Relaxed crystal structures

TiVWB6 (P-6m2), relaxed in r2SCAN:
{"group": "P-6m2", "cell": {"a": 5.245, "c": 3.147}, "sites": [["Ti", "1a", 0, 0, 0], ["V", "1c", "1/3", "2/3", 0], ["W", "1e", "2/3", "1/3", 0], ["B", "6m", 0.3315, -0.0032, 0.5]]}

TiTa8V (R-3m), relaxed in r2SCAN:
{"group": "R-3m", "cell": {"a": 4.62, "c": 28.529}, "sites": [["Ti", "3a", 0, 0, 0], ["V", "3b", 0, 0, 0.5], ["Ta", "6c", 0, 0, 0.0998], ["Ta", "6c", 0, 0, 0.1981], ["Ta", "6c", 0, 0, 0.2998], ["Ta", "6c", 0, 0, 0.4002]]}

TiTa4VW4 (R-3m), relaxed in r2SCAN:
{"group": "R-3m", "cell": {"a": 4.53, "c": 27.832}, "sites": [["Ti", "3a", 0, 0, 0], ["V", "3b", 0, 0, 0.5], ["Ta", "6c", 0, 0, 0.1021], ["W", "6c", 0, 0, 0.1988], ["Ta", "6c", 0, 0, 0.2985], ["W", "6c", 0, 0, 0.4007]]}
